Relaxed surfaces of NaSr2O5 (C2/m)

Miller indices refer to the conventional cell with roughly a = 19.1 Å, b = 3.6 Å, c = 7.5 Å, beta = 98.6°. A slab's termination, or an adsorbate's site, needn't be the most stable one. Unless it was free, the lattice is the bulk crystal's, which may come from another functional.

A (001) slab (4 Na, 20 O and 8 Sr atoms), relaxed in r2SCAN:
32
Lattice="3.5237 0 0 1.7619 9.5657 0 0 0 28.7312" pbc="T T F"
O 3.524 3.96 7.565
Na 1.762 2.491 8.056
O 3.524 7.371 8.656
Sr 1.762 5.441 8.78
O 3.524 3.654 9.039
O 1.762 1.029 9.926
O 3.524 6.805 10.054
Sr 1.762 8.652 10.146
Sr 3.524 2.554 11.199
O 1.762 0.616 11.375
O 1.762 4.366 11.433
O 1.762 7.591 12.289
Sr 3.524 5.816 12.621
O 1.762 3.658 12.767
Na 3.524 8.868 13.456
O 1.762 7.442 13.757
O 3.524 5.249 14.974
Na 1.762 3.824 15.275
O 3.524 9.033 15.964
Sr 1.762 6.876 16.11
O 3.524 5.101 16.442
O 3.524 8.325 17.298
O 1.762 2.509 17.357
Sr 3.524 0.572 17.532
Sr 3.524 4.039 18.585
O 1.762 5.887 18.678
O 1.762 2.097 18.805
O 1.762 9.038 19.692
Sr 3.524 7.251 19.951
O 1.762 5.321 20.075
Na 1.762 0.635 20.675
O 1.762 8.732 21.166
